Relaxed structures from a DFT study of these cases:
- solid Cr(C6H6)(CO)3; molecular crystal, 2 formula units per primitive cell
- gaseous Cr(C6H6)(CO)3; 2 formula units per primitive cell

They can include metastable forms, forms that only their symmetry keeps from distorting, and reference structures, such as a clean host or a free molecule. Many lattices were held, and may come from another functional.

The crystal (Cr(C6H6)(CO)3), relaxed in rev-vdW-DF2 with the lattice free:
{"group": "P2_1/m", "cell": {"a": 6.0, "b": 10.881, "c": 6.489, "beta": 100.65}, "sites": [["C", "2e", 0.4456, 0.25, 0.7498], ["C", "4f", 0.181, 0.6357, 0.1399], ["C", "4f", 0.185, 0.6854, 0.6917], ["C", "4f", 0.3894, 0.6198, 0.7647], ["C", "4f", 0.4081, 0.1846, 0.1636], ["Cr", "2e", 0.334, 0.75, 0.0162], ["H", "4f", 0.0278, 0.6353, 0.6389], ["H", "4f", 0.2519, 0.1348, 0.1035], ["H", "4f", 0.3874, 0.5195, 0.7695], ["O", "2e", 0.299, 0.25, 0.6022], ["O", "4f", 0.0818, 0.564, 0.2247]]}

A free molecule (9 C, 1 Cr, 6 H and 3 O atoms), relaxed in rev-vdW-DF2:
19
pbc="F F F"
H 1.039 -0.793 2.378
H 2.369 -1.284 0.32
H -1.454 -0.53 2.229
H 1.213 -1.515 -1.897
H -2.605 -0.76 0.022
H -1.268 -1.254 -2.046
O -1.763 2.348 -1.7
O 0.168 2.734 2.002
O 2.4 1.91 -1.45
C -1.046 1.667 -1.074
C 0.129 1.902 1.181
C 1.489 1.401 -0.922
C 0.533 -0.94 1.424
C 1.283 -1.216 0.264
C -0.881 -0.791 1.339
C 0.627 -1.347 -0.993
C -1.529 -0.921 0.096
C -0.771 -1.2 -1.077
Cr 0.068 0.588 -0.097

A free molecule (9 C, 1 Cr, 6 H and 3 O atoms), relaxed in rev-vdW-DF2:
19
pbc="F F F"
H 1.053 0.669 2.4
H 1.424 2.267 0.507
H 0.704 -1.77 1.948
H 1.359 1.427 -1.852
H 0.641 -2.594 -0.417
H 1.01 -1.009 -2.321
O -2.715 -1.962 -0.545
O -2.317 1.19 2.176
O -2.022 1.923 -1.932
C -1.892 -1.156 -0.342
C -1.65 0.764 1.315
C -1.47 1.21 -1.187
C 1.088 0.297 1.375
C 1.302 1.203 0.308
C 0.894 -1.083 1.124
C 1.26 0.725 -1.024
C 0.856 -1.544 -0.214
C 1.067 -0.652 -1.293
Cr -0.593 0.097 -0.025
